Relaxed structures: Fe3Al on amorphous HfO2

The learned potential PET-MAD made the oxide and the electrode by melting and quenching. DFT then relaxed the atoms toward forces of 0.1 eV/Å.

A periodic stack of oxide and electrode (Al23Fe70Hf42O84), relaxed in r2SCAN:
219
Lattice="10.5 0 0 0 10.5 0 0 0 25.0759" pbc="T T T"
Hf 4.852 10.44 0.042
Hf 6.056 4.103 0.06
Hf 1.305 1.414 0.163
Hf 2.24 4.965 0.152
O 9.845 2.171 0.623
O 8.015 5.217 0.639
Hf 0.042 8.673 0.59
Hf 7.946 1.229 0.803
O 5.837 1.979 0.838
O 1.357 10.1 1.131
O 0.216 4.631 1.222
O 9.131 10.02 1.323
O 1.524 7.626 1.525
O 6.912 7.365 1.7
O 4.162 9.493 1.679
O 6.706 10.247 1.747
O 9.578 7.432 1.919
O 1.47 2.251 2.012
O 5.788 4.604 2.006
O 2.517 5.381 2.037
O 7.913 2.782 2.216
Hf 10.019 3.126 2.555
Hf 7.462 5.578 2.645
Hf 8.145 8.756 2.681
Hf 2.412 9.094 2.673
Hf 0.831 6.062 2.835
O 4.198 1.371 2.863
Hf 5.75 2.773 2.905
O 9.315 4.949 3.279
Hf 5.388 10.275 3.293
O 1.673 0.21 3.712
Hf 2.527 2.258 3.681
O 1.143 3.884 3.8
O 1.605 7.737 4.02
O 6.545 1.381 4.143
O 9.527 1.926 4.123
O 4.187 3.501 4.074
O 7.949 6.976 4.051
O 6.685 9.075 4.242
O 3.943 9.212 4.201
O 9.313 9.496 4.189
O 7.004 4.305 4.445
O 5.055 6.405 4.67
Hf 0.105 0.421 4.915
O 0.348 5.876 5.043
Hf 8.797 5.693 5.342
O 1.563 2.027 5.541
Hf 7.786 2.493 5.509
Hf 4.935 4.681 5.58
Hf 4.682 8.035 5.659
O 9.436 3.773 5.888
Hf 1.014 3.97 5.865
O 2.847 4.875 5.871
Hf 7.963 9.11 5.879
Hf 0.955 7.65 5.987
O 8.534 0.596 6.131
O 9.324 7.571 6.135
O 5.844 2.845 6.205
O 0.483 9.609 6.35
O 2.9 8.215 6.556
O 5.958 9.298 6.625
Al 2.826 5.523 7.539
Fe 6.511 7.714 7.827
Al 5.834 2.693 7.948
Fe 9.86 4.635 7.902
Al 8.498 0.74 7.961
Al 7.335 5.189 7.969
Al 9.083 7.139 8.007
Fe 0.035 9.393 8.237
Fe 2.696 1.712 8.349
Al 2.543 8.529 8.342
Fe 5.044 5.843 8.362
Fe 5.862 10.128 8.451
Fe 8.221 2.978 8.648
Fe 0.854 6.648 8.694
Fe 8.15 9.106 8.997
Al 0.072 2.247 9.11
Fe 3.881 3.928 9.239
Fe 1.408 4.343 9.181
Al 4.841 7.972 9.703
Fe 1.37 0.119 9.782
Fe 4.677 1.689 9.803
Fe 2.925 6.354 9.756
Fe 7.021 1.282 9.95
Fe 7.079 6.798 9.874
Fe 3.707 10.168 9.88
Fe 6.4 3.854 10.018
Fe 9.236 5.358 10.009
Fe 9.313 0.26 10.278
Fe 10.337 8.427 10.359
Fe 2.259 2.395 10.519
Fe 4.953 5.555 10.745
Fe 2.289 8.433 10.896
Al 6.886 9.454 10.921
Fe 8.604 2.915 10.958
Fe 0.823 6.278 11.142
Fe 0.338 3.993 11.321
Fe 2.675 4.654 11.481
Fe 0.109 1.656 11.602
Fe 4.409 3.11 11.681
Fe 8.522 7.523 11.682
Al 7.502 5.157 11.783
Fe 5.901 7.314 11.897
Fe 4.457 9.075 11.999
Fe 3.162 0.642 12.069
Fe 5.597 0.802 12.063
Al 1.02 10.037 12.228
Fe 3.149 6.758 12.424
Fe 9.23 9.669 12.464
Fe 8.047 1.068 12.582
Fe 6.653 2.893 12.715
Al 1.921 2.779 13.039
Fe 5.376 5.008 13.048
Fe 0.596 7.697 12.993
Fe 9.525 3.319 13.182
Fe 9.436 5.867 13.206
Fe 6.792 9.355 13.305
Fe 2.603 8.905 13.644
Fe 1.124 5.173 13.679
Fe 7.059 6.755 13.701
Fe 4.306 2.074 13.789
Fe 10.265 1.02 13.856
Fe 3.418 4.843 14.067
Fe 4.776 7.592 14.104
Fe 7.521 4.487 14.25
Al 8.888 8.123 14.2
Fe 4.541 10.093 14.228
Fe 6.38 1.023 14.537
Fe 2.214 0.8 14.653
Fe 0.416 9.337 14.82
Fe 8.492 2.357 15.102
Fe 0.599 2.862 15.148
Fe 2.547 6.925 15.067
Fe 8.412 10.408 15.069
Fe 9.646 4.638 15.331
Fe 5.626 3.315 15.388
Fe 0.192 6.937 15.405
Fe 2.956 3.106 15.46
Fe 5.724 5.886 15.513
Al 6.613 8.607 15.608
Fe 8.108 6.388 15.776
Fe 2.492 9.354 16.03
Al 4.306 1.116 16.161
Al 10.412 0.692 16.387
Fe 1.339 4.772 16.595
Al 3.769 5.058 16.645
Fe 7.445 4.287 16.727
Al 7.038 1.505 16.798
Al 4.374 7.849 16.752
Al 9.084 8.588 16.779
Fe 9.89 3.124 17.192
Al 1.807 2.264 17.329
Al 9.778 5.88 17.388
Al 1.732 7.227 17.407
Hf 6.931 6.732 18.229
O 4.941 7.334 18.42
O 7.357 1.238 18.514
O 8.318 8.403 18.509
O 6.955 4.721 18.581
O 2.565 1.593 18.834
O 1.518 7.979 19.044
O 10.195 9.92 18.988
Hf 1.895 10.119 18.99
O 9.544 3.51 19.094
O 9.685 6.17 19.178
Hf 7.661 3.063 19.375
Hf 0.617 4.656 19.596
O 6.137 9.56 19.667
Hf 8.066 10.25 19.694
Hf 10.098 8.077 19.785
O 2.751 4.917 19.868
O 3.667 9.733 19.947
O 5.22 2.311 20.118
Hf 3.273 2.951 20.264
O 6.777 6.729 20.284
Hf 4.894 8.03 20.302
O 9.064 1.4 20.651
O 1.175 2.964 20.661
O 1.277 0.017 20.919
Hf 5.02 0.473 21.006
O 7.563 3.783 21.23
O 8.604 8.902 21.214
O 0.679 5.681 21.418
O 7.035 0.541 21.47
O 0.477 8.182 21.574
O 3.323 1.427 21.741
Hf 0.21 1.602 21.688
O 4.808 6.23 21.698
O 3.134 7.87 21.695
Hf 2.703 5.799 21.785
Hf 6.729 5.538 21.925
O 5.408 9.093 22.026
O 3.31 3.933 22.124
Hf 1.868 9.368 22.567
Hf 7.498 2.24 22.687
O 6.899 7.361 22.822
Hf 7.375 9.386 22.783
O 9.546 2.79 22.9
Hf 10.162 6.908 22.911
O 5.86 3.626 23.039
O 8.537 5.55 23.195
O 5.411 1.072 23.25
O 0.816 0.495 23.418
Hf 3.975 2.556 23.429
Hf 4.641 7.609 23.414
O 3.069 6.249 23.808
O 7.964 0.507 23.922
O 0.956 8.206 23.927
O 3.547 9.288 23.913
O 0.482 5.631 24.113
O 8.931 8.207 24.134
O 1.484 3.236 24.313
O 5.724 5.999 24.42
Hf 9.655 4.071 24.521
O 6.084 8.837 24.532
O 7.737 3.009 24.569
O 3.289 1.245 24.861
Hf 7.432 7.003 24.861
O 4.009 3.902 24.988

A periodic stack of oxide and electrode (Al23Fe70Hf42O84), relaxed in r2SCAN:
219
Lattice="10.5 0 0 0 10.5 0 0 0 25.2977" pbc="T T T"
Hf 3.093 1.593 0.047
O 3.526 3.627 0.069
O 9.832 10.36 0.169
Hf 5.989 6.832 0.29
Hf 6.594 2.664 0.548
O 8.558 3.25 0.519
Hf 5.63 10.106 0.527
O 1.668 5.688 0.584
O 4.232 5.992 0.835
O 4.364 8.428 0.818
O 7.035 8.574 0.946
O 1.447 8.31 0.996
O 4.894 1.518 1.237
O 9.513 7.884 1.377
O 2.274 0.534 1.483
Hf 10.489 3.194 1.526
O 9.855 5.142 1.536
O 7.359 6.065 1.548
Hf 0.164 9.725 1.863
O 5.727 3.942 2.032
Hf 3.757 4.361 2.066
O 1.887 3.284 2.22
Hf 0.578 6.667 2.178
O 10.423 1.377 2.347
O 7.261 2.094 2.579
O 5.692 10.04 2.591
O 8.761 9.96 2.743
Hf 7.905 8.009 2.785
O 2.504 7.297 3.016
Hf 4.068 8.694 3.046
Hf 7.44 4.366 3.161
Hf 2.154 1.421 3.347
O 5.716 7.551 3.353
Hf 5.538 1.331 3.548
O 3.913 2.685 3.547
O 1.235 10.015 3.601
Hf 8.817 1.239 3.733
O 9.286 3.393 3.687
O 3.921 5.249 3.817
O 8.249 6.104 3.78
O 10.151 7.908 3.85
O 3.75 0.117 3.948
O 0.875 5.49 3.93
O 6.312 3.894 4.668
O 7.078 0.869 4.806
O 0.998 2.14 4.752
O 7.662 8.445 4.812
Hf 2.611 6.438 4.913
O 3.785 8.235 5.027
Hf 0.454 3.948 5.187
Hf 0.503 9.332 5.35
O 9.498 0.239 5.351
Hf 4.415 3.846 5.373
Hf 9.092 6.835 5.442
Hf 5.818 7.51 5.462
O 4.519 1.768 5.778
O 2.357 4.424 5.77
O 5.737 9.491 5.985
O 1.328 7.539 6.058
Hf 3.868 10.374 6.133
O 4.449 5.977 6.176
O 7.305 6.317 6.234
O 1.88 10.446 6.216
Hf 7.767 10.039 6.327
O 9.982 5.311 6.398
O 9.426 8.53 6.59
Fe 4.471 2.211 7.725
Fe 6.258 3.752 7.749
Fe 2.499 3.924 7.769
Al 8.303 2.229 7.879
Fe 1.344 0.682 8.007
Al 4.321 6.089 8.035
Fe 7.205 7.085 7.984
Fe 5.572 9.081 7.959
Al 0.075 5.55 8.125
Fe 1.714 7.394 8.062
Al 9.771 8.517 8.39
Fe 6.325 0.875 8.652
Al 0.269 2.952 8.686
Al 3.636 0.214 8.933
Fe 8.453 4.442 8.914
Fe 9.452 0.446 9.127
Fe 7.639 9.319 9.29
Fe 4.379 3.971 9.37
Al 3.58 8.158 9.45
Fe 2.574 2.378 9.64
Fe 1.316 9.306 9.579
Fe 2.142 5.401 9.662
Al 6.361 5.385 9.66
Fe 5.959 7.642 9.887
Fe 6.712 2.979 9.965
Fe 8.41 6.947 10.058
Fe 0.383 7.152 10.203
Fe 5.402 9.835 10.283
Fe 9.082 2.588 10.492
Fe 10.135 4.922 10.48
Al 0.854 0.906 10.655
Fe 4.773 1.738 10.701
Fe 4.24 5.991 10.742
Fe 9.585 9.253 10.871
Fe 7.338 0.684 10.963
Fe 3.067 9.928 11.211
Fe 0.993 3.2 11.335
Fe 7.972 4.707 11.343
Fe 2.278 7.626 11.575
Fe 3.238 3.794 11.674
Fe 4.657 8.115 11.945
Fe 7.259 8.891 11.878
Fe 6.565 6.598 12.028
Fe 9.347 0.951 12.189
Fe 2.868 1.525 12.206
Al 5.597 4.304 12.236
Fe 1.107 5.516 12.337
Fe 9.346 6.839 12.334
Fe 1.025 9.717 12.406
Al 5.149 10.484 12.534
Fe 7.442 2.629 12.585
Fe 9.726 3.777 12.797
Fe 3.409 5.706 12.942
Fe 0.818 1.564 13.349
Fe 4.986 2.195 13.423
Al 9.221 9.289 13.474
Fe 7.764 5.03 13.64
Fe 7.233 0.503 13.658
Fe 0.956 7.722 13.658
Fe 3.1 10.047 13.909
Fe 5.903 8.621 14
Fe 1.446 3.797 14.098
Al 3.465 7.668 14.086
Fe 5.573 6.087 14.343
Fe 7.92 7.303 14.407
Fe 4.072 4.074 14.508
Al 10.039 5.693 14.534
Fe 9.33 1.035 14.705
Fe 2.995 1.847 14.77
Fe 6.485 3.455 14.873
Al 0.91 10.203 15.003
Fe 5.186 0.374 15.133
Fe 8.988 3.311 15.142
Fe 1.927 5.874 15.137
Fe 10.033 8.145 15.525
Fe 7.603 9.489 15.51
Fe 0.777 2.039 15.902
Fe 4.435 8.787 15.904
Fe 2.033 8.292 15.981
Al 7.291 1.327 16.112
Fe 7.984 5.534 16.074
Fe 4.89 2.404 16.324
Fe 6.179 7.226 16.311
Al 2.66 3.871 16.474
Fe 0.212 4.179 16.481
Al 3.047 0.165 16.635
Al 3.727 6.599 16.673
Fe 9.53 10.27 16.725
Al 5.539 4.814 16.753
Al 0.555 6.634 17.025
Fe 7.565 3.448 17.169
Al 8.37 7.903 17.192
Al 6.021 9.739 17.325
O 2.794 0.582 18.424
Hf 1.284 1.971 18.532
O 0.208 5.929 18.607
Hf 8.606 5.559 18.936
O 8.037 7.55 18.941
O 8.123 3.584 18.962
O 5.804 9.784 19.099
O 10.186 1.527 19.496
O 1.978 3.585 19.54
Hf 4.202 0.298 19.887
O 4.845 2.319 19.904
Hf 6.59 3.424 20.26
Hf 1.277 5.458 20.306
Hf 7.257 8.839 20.317
O 9.32 9.44 20.32
O 7.075 5.386 20.429
O 9.719 5.278 20.729
O 3.289 5.551 20.751
O 3.377 9.11 20.891
O 7.29 0.209 21.121
Hf 9.277 0.831 21.089
O 2.706 1.29 21.072
Hf 3.346 3.241 21.087
O 5.681 7.67 21.194
O 1.374 7.25 21.266
O 7.995 2.63 21.436
O 5.215 4.089 21.781
Hf 3.692 7.253 21.794
O 8.28 7.745 21.792
Hf 10.315 8.385 21.807
O 4.928 0.397 21.885
O 1.2 4.304 22.024
O 0.572 10.225 22.121
Hf 9.525 3.999 22.221
Hf 6.953 6.382 22.266
O 10.232 2.154 22.475
Hf 3.113 10.306 22.603
Hf 6.546 0.648 23.068
O 3.158 3.056 23.117
O 7.917 4.776 23.08
O 8.689 0.086 23.185
O 3.089 8.391 23.432
O 5.298 6.401 23.489
O 2.944 5.841 23.572
Hf 4.836 4.293 23.742
O 10.071 8.179 23.729
Hf 0.076 0.825 23.885
O 5.918 2.51 23.883
O 6.472 9.296 23.893
O 10.212 4.801 24.042
O 1.966 0.43 24.119
Hf 1.707 4.367 24.062
O 4.369 0.322 24.332
O 7.723 6.966 24.335
Hf 8.473 8.964 24.63
O 0.908 2.558 25.071
O 6.396 4.689 25.05
Hf 8.522 5.232 25.145
Hf 2.814 7.296 25.211
O 7.164 0.775 25.257

A periodic stack of oxide and electrode (Al23Fe70Hf42O84), relaxed in r2SCAN:
219
Lattice="10.5 0 0 0 10.5 0 0 0 25.2756" pbc="T T T"
O 2.61 4.87 0.097
O 9.095 7.899 0.143
O 7.066 9.492 0.16
O 5.231 4.293 0.259
O 7.294 6.092 0.309
Hf 0.496 4.505 0.538
Hf 0.95 0.84 0.552
O 9.236 0.774 0.566
Hf 4.152 6.036 0.634
O 2.738 7.658 0.555
Hf 0.636 7.71 0.72
O 5.174 1.755 1.147
Hf 3.545 3.146 1.155
Hf 7.485 4.236 1.15
Hf 7.253 7.859 1.207
O 5.3 7.461 1.763
O 9.411 3.615 1.913
Hf 3.733 9.023 1.913
O 2.12 10.132 1.875
O 0.117 6.026 1.983
O 1.653 3.679 2.079
O 0.441 1.294 2.473
Hf 8.876 1.441 2.499
O 4.04 5.114 2.521
O 0.152 8.556 2.46
O 7.207 0.26 2.637
O 7.22 2.814 2.703
O 6.827 5.315 2.89
O 8.122 7.976 2.921
O 3.705 2.418 3.015
O 4.72 10.244 3.037
Hf 5.603 1.581 3.171
Hf 0.278 3.882 3.619
O 3.522 7.918 3.674
Hf 0.857 10.07 3.689
Hf 9.821 7.145 3.8
O 9.338 10.467 3.837
Hf 5.371 6.48 3.871
Hf 3.284 3.964 4.302
O 9.296 5.224 4.298
O 9.287 2.608 4.36
O 1.593 5.313 4.425
Hf 7.576 9.559 4.38
Hf 7.558 4.08 4.506
O 5.488 3.171 4.617
O 5.986 8.28 4.59
O 2.604 10.434 4.642
O 1.582 2.761 4.719
O 0.882 8.089 4.759
O 6.071 0.54 4.993
Hf 4.415 9.65 5.044
O 4.029 5.7 5.119
O 8.791 8.081 5.291
Hf 2.347 6.937 5.448
O 6.603 5.527 5.543
O 0.432 0.385 5.73
Hf 2.213 1.344 6.161
Hf 9.259 1.504 6.178
O 7.506 2.718 6.152
O 3.542 3.104 6.242
O 3.814 8.185 6.282
O 8.16 10.309 6.261
O 4.14 0.599 6.536
Hf 5.493 2.148 6.498
Al 9.005 8.842 6.9
Al 6.376 5.402 7.351
Al 10.132 5.045 7.747
Al 4.242 7.336 7.755
Fe 0.417 7.581 7.823
Fe 0.515 10.222 7.838
Al 2.983 3.593 7.915
Fe 0.173 2.705 8.203
Fe 8.082 3.059 8.19
Fe 8.384 6.942 8.328
Fe 2.151 6.283 8.482
Fe 2.293 8.988 8.821
Fe 1.943 1.37 8.903
Fe 5.657 3.264 8.978
Fe 7.587 9.161 9.017
Fe 4.381 5.238 9.089
Fe 6.127 7.114 9.191
Al 9.29 0.869 9.34
Fe 4.21 1.135 9.319
Al 6.699 1.069 9.446
Al 5.171 9.326 9.366
Fe 7.638 5.019 9.481
Fe 9.831 8.776 9.573
Fe 1.384 4.42 9.677
Fe 10.058 6.264 9.923
Fe 9.685 3.79 10.199
Fe 3.868 7.297 10.178
Fe 3.403 3.232 10.294
Fe 0.972 10.18 10.647
Fe 0.619 2.017 10.685
Fe 1.438 7.639 10.722
Fe 7.672 2.891 10.887
Al 7.913 7.176 10.895
Fe 3.33 9.443 10.944
Fe 5.674 5.07 11.131
Fe 5.398 2.465 11.313
Fe 2.864 5.448 11.287
Fe 7.731 9.669 11.384
Fe 5.507 0.183 11.537
Al 3.014 1.223 11.813
Fe 9.508 0.626 11.873
Fe 8.396 4.972 11.927
Al 5.557 8.02 11.919
Fe 1.47 3.538 12.105
Fe 0.354 5.753 12.07
Al 10.003 8.417 12.162
Fe 9.692 3.2 12.84
Fe 3.686 3.471 12.774
Fe 3.032 7.536 12.8
Fe 7.482 1.538 12.881
Fe 1.688 9.569 12.91
Fe 0.85 1.297 13.182
Fe 4.472 5.737 13.204
Fe 6.01 3.721 13.309
Fe 4.111 9.784 13.269
Fe 7.86 7.954 13.398
Fe 6.826 5.894 13.477
Fe 6.484 9.875 13.631
Fe 1.988 5.162 13.728
Fe 5.078 1.563 13.802
Fe 8.924 9.998 13.964
Fe 9.342 5.806 14.127
Fe 0.932 7.379 14.117
Fe 5.297 7.834 14.447
Fe 7.95 3.638 14.471
Fe 2.826 0.912 14.582
Fe 9.485 1.566 14.71
Fe 1.624 2.894 14.889
Fe 3.812 3.927 15.02
Fe 2.95 8.787 15.052
Fe 0.717 9.992 15.112
Fe 3.325 6.503 15.263
Fe 7.223 1.029 15.36
Fe 9.578 8.199 15.397
Al 10.004 3.787 15.617
Fe 5.608 5.515 15.596
Al 7.526 6.893 15.682
Al 4.969 10.306 15.691
Al 6.027 3.119 15.894
Fe 7.184 9.261 15.956
Fe 1.547 5.051 16.121
Fe 9.91 6.07 16.526
Al 3.775 2.154 16.625
Al 1.47 7.624 16.6
Fe 7.852 4.692 16.656
Fe 9.123 10.359 16.677
Al 0.346 1.57 16.827
Al 2.554 10.316 16.805
Al 5.079 7.884 16.935
Al 3.836 4.977 17.105
Fe 8.289 2.268 17.186
Al 8.62 8.118 17.641
O 1.511 0.767 18.07
Fe 9.771 4.231 18.062
O 4.053 2.302 18.474
O 1.652 7.579 18.472
Hf 1.587 5.607 18.797
O 3.598 5.211 18.88
O 4.88 8.013 18.862
Hf 0.596 9.3 18.925
O 7.586 2.01 19.126
O 9.478 7.853 19.154
Hf 8.123 0.108 19.322
O 1.359 3.421 19.417
Hf 5.346 6.054 19.46
Hf 2.46 1.772 19.639
O 6.326 4.335 19.565
O 5.771 0.317 19.756
Hf 5.687 2.371 19.855
O 9.412 4.425 19.924
O 2.647 10.15 20.035
O 10.011 0.215 20.175
Hf 4.5 9.45 20.202
O 6.999 6.562 20.716
O 7.654 9.207 20.684
O 0.647 8.545 20.809
O 1.477 5.522 20.902
O 3.915 2.073 21.065
Hf 7.81 4.58 21.109
Hf 9.061 7.888 21.144
Hf 0.402 3.726 21.229
O 4.391 6.192 21.29
O 1.344 1.798 21.464
O 6.52 2.99 21.68
Hf 0.678 10.256 21.919
O 9.234 6.001 22.051
O 4.773 8.841 22.137
O 9.159 3.272 22.253
Hf 2.721 5.63 22.468
Hf 5.971 7.102 22.499
O 9.818 8.906 22.732
Hf 2.917 2.163 22.95
O 1.587 3.89 22.875
O 3.994 4.037 23.021
O 6.879 5.232 23.023
O 2.504 10.456 22.974
O 2.227 7.427 23.054
O 7.62 7.865 23.248
O 10.198 0.774 23.389
Hf 5.804 3.521 23.512
O 4.89 1.65 23.591
O 7.637 0.695 23.652
Hf 3.418 8.796 23.745
Hf 9.027 2.318 24.022
Hf 8.809 6.259 24.028
O 4.698 6.922 24.075
Hf 8.909 9.734 24.317
O 0.295 6.187 24.602
O 8.972 4.391 24.843
Hf 5.976 0.661 24.966
O 0.269 2.654 25.037
O 7.143 2.708 24.978
O 0.596 9.503 25.036
O 2.651 1.89 25.097
O 4.428 9.736 25.264

A periodic stack of oxide and electrode (Al23Fe70Hf42O84), relaxed in r2SCAN:
219
Lattice="10.5 0 0 0 10.5 0 0 0 24.4552" pbc="T T T"
Hf 2.912 8.809 0.104
Hf 7.905 9.181 0.205
Hf 5.431 6.546 0.28
O 9.513 7.891 0.504
O 1.738 0.035 0.627
O 1.417 5.168 1.001
O 6.964 5.485 1.063
O 4.212 10.088 1.086
O 6.854 0.322 1.191
O 1.472 7.751 1.177
O 4.013 5.027 1.27
O 6.482 8.214 1.294
O 9.501 4.729 1.492
O 4.011 7.587 1.462
O 10.212 1.976 1.65
O 2.283 2.735 1.579
O 4.657 1.878 1.711
O 7.528 3.018 1.749
O 9.041 9.916 1.91
Hf 2.679 0.692 2.31
Hf 2.644 6.402 2.304
Hf 10.242 8.316 2.441
Hf 8.325 1.285 2.504
Hf 0.478 3.726 2.471
Hf 5.653 9.558 2.561
Hf 4.214 3.51 2.692
Hf 7.786 5.024 2.904
O 1.179 9.758 3.047
O 8.768 6.931 3.11
O 5.673 4.726 3.312
O 2.467 4.519 3.356
O 0.925 6.75 3.38
O 3.927 10.142 3.624
O 6.953 0.219 3.703
O 8.97 3.573 3.762
O 1.8 1.484 3.978
O 5.647 8.21 4.005
O 3.422 6.838 4.211
O 9.348 1.003 4.449
O 4.255 2.607 4.543
O 9.625 8.993 4.564
O 0.678 3.889 4.769
O 7.253 5.865 4.836
Hf 0.687 10.354 4.898
Hf 1.675 5.83 5.049
Hf 5.154 5.762 5.027
Hf 8.662 7.247 5.126
Hf 4.2 8.914 5.236
Hf 2.378 2.849 5.403
Hf 7.743 10.444 5.544
Hf 9.501 2.812 5.603
O 10.221 6.158 5.605
O 2.122 9.066 5.654
O 7.34 1.961 5.769
O 3.282 4.773 5.83
O 5.424 10.443 6.137
O 0.728 1.628 6.219
O 7.514 8.528 6.241
O 5.832 4.296 6.291
O 5.057 7.312 6.288
Hf 5.417 2.304 6.391
O 3.357 2.034 6.976
Al 10.481 5.863 7.346
Al 1.885 8.038 7.276
Al 7.076 4.739 7.53
Fe 7.897 1.844 7.759
Fe 2.601 5.612 7.808
Al 4.729 7.193 8.005
Al 7.495 8.084 8.008
Al 5.266 10.24 7.991
Al 0.4 1.777 8.074
Fe 9.202 3.77 8.088
Al 3.016 3.149 8.407
Fe 10.015 7.969 8.43
Al 9.257 10.263 8.48
Fe 2.939 0.752 8.744
Fe 0.87 4.193 8.759
Fe 1.152 9.644 8.863
Fe 5.902 2.136 9.125
Fe 8.816 6.029 9.058
Fe 3.407 8.997 9.17
Al 4.888 4.576 9.282
Fe 6.456 6.3 9.549
Fe 7.115 10.486 9.509
Fe 1.058 6.486 9.685
Fe 7.488 3.892 9.763
Fe 8.935 1.964 9.884
Fe 5.642 8.487 9.927
Fe 3.503 6.782 9.987
Fe 0.37 0.53 10.42
Fe 1.486 2.51 10.356
Fe 7.915 8.207 10.365
Fe 4.992 0.182 10.46
Fe 2.703 4.536 10.486
Fe 3.988 2.321 10.583
Fe 9.833 4.147 10.655
Al 10.205 8.546 10.76
Fe 2.699 0.144 11.024
Fe 1.952 8.426 11.149
Fe 8.663 10.411 11.269
Fe 5.841 3.825 11.437
Al 7.912 5.866 11.384
Fe 6.983 1.679 11.704
Fe 4.79 5.953 11.699
Fe 10.319 6.186 11.829
Al 4.21 8.569 12.071
Al 9.89 2.01 12.204
Al 2.312 6.282 12.179
Fe 6.514 9.87 12.229
Fe 1.125 4.046 12.278
Fe 6.437 7.552 12.331
Fe 8.125 3.772 12.506
Fe 3.761 3.569 12.598
Fe 0.385 10.215 12.619
Fe 2.036 1.711 12.692
Fe 8.693 8.199 12.701
Al 4.537 1.056 12.842
Fe 0.513 7.945 13.318
Fe 2.521 9.823 13.406
Al 6.351 5.378 13.483
Fe 8.738 10.43 13.639
Fe 6.129 3.038 13.787
Fe 8.86 6.07 13.85
Fe 3.616 5.317 14.041
Fe 9.934 3.857 14.096
Fe 0.927 5.697 14.181
Fe 5.049 7.276 14.339
Fe 2.673 7.573 14.334
Fe 8.311 2.119 14.355
Fe 0.237 1.507 14.539
Fe 1.983 3.365 14.475
Al 7.047 8.899 14.534
Fe 6.406 0.779 14.557
Fe 4.621 9.624 14.586
Fe 4.244 2.53 14.965
Fe 2.604 0.853 15.166
Fe 7.779 4.308 15.248
Fe 9.269 8.123 15.197
Fe 0.76 9.58 15.165
Fe 7.104 6.636 15.555
Al 5.231 4.799 15.809
Fe 9.235 0.078 15.915
Fe 0.97 7.148 16.002
Fe 2.51 5.248 16.072
Fe 0.492 4.066 16.247
Al 2.946 9.052 16.325
Fe 5.736 8.697 16.54
Al 4.653 0.664 16.615
Fe 9.206 2.567 16.551
Al 6.495 2.7 16.612
Fe 4.162 6.854 16.571
Fe 7.094 0.315 16.838
Fe 0.89 1.349 16.774
Fe 2.75 2.977 16.779
Al 9.097 5.845 16.771
O 10.323 7.019 17.725
Hf 0.526 9.031 17.896
Hf 6.341 6.216 18.143
O 2.576 9.01 18.148
O 4.227 0.561 18.445
O 9.127 2.812 18.426
O 6.363 8.283 18.419
O 6.415 3.196 18.474
O 3.4 3.253 18.572
O 8.394 5.578 18.557
O 0.737 0.55 18.706
O 4.314 6.71 18.661
O 9.2 9.383 18.665
O 7.345 0.536 18.772
Hf 2.946 5.138 18.994
Hf 2.478 1.552 19.139
Hf 4.361 8.839 19.094
Hf 9.323 0.966 19.226
Hf 5.703 1.539 19.488
Hf 10.12 6.434 19.648
Hf 7.998 3.775 19.779
Hf 7.609 9.047 19.895
O 1.128 5.135 19.969
O 0.819 8.088 19.958
O 5.671 10.036 20.404
O 2.699 0.061 20.52
O 6.577 5.152 20.466
O 1.61 2.527 20.739
O 3.892 4.86 20.674
O 4.269 2.143 20.836
O 8.86 7.558 20.76
O 9.352 2.364 20.851
O 6.799 2.51 21.038
O 9.264 4.957 20.966
O 6.401 7.698 20.957
O 3.659 8.27 20.955
O 8.509 10.492 20.988
Hf 1.805 8.947 21.398
Hf 0.352 3.745 21.701
Hf 5.174 3.997 21.81
Hf 7.672 6.301 21.923
Hf 2.821 1.385 22.145
Hf 5.363 8.868 22.202
Hf 8.124 1.433 22.384
O 1.142 0.136 22.522
O 1.34 5.06 22.922
O 6.777 4.787 22.975
O 3.92 10.37 23.045
O 1.488 7.904 23.112
O 6.593 10.266 23.142
O 1.531 2.583 23.327
O 9.472 2.84 23.313
O 4.288 5.149 23.309
O 4.112 2.574 23.403
O 9.147 5.733 23.397
O 6.908 7.603 23.386
O 4.304 7.809 23.506
O 6.865 2.329 23.744
O 9.116 0.22 23.754
Hf 0.307 1.16 24.211
Hf 2.783 4.129 24.173
Hf 0.33 6.477 24.162
Hf 5.346 1.089 24.367
Hf 8.035 4.041 24.442
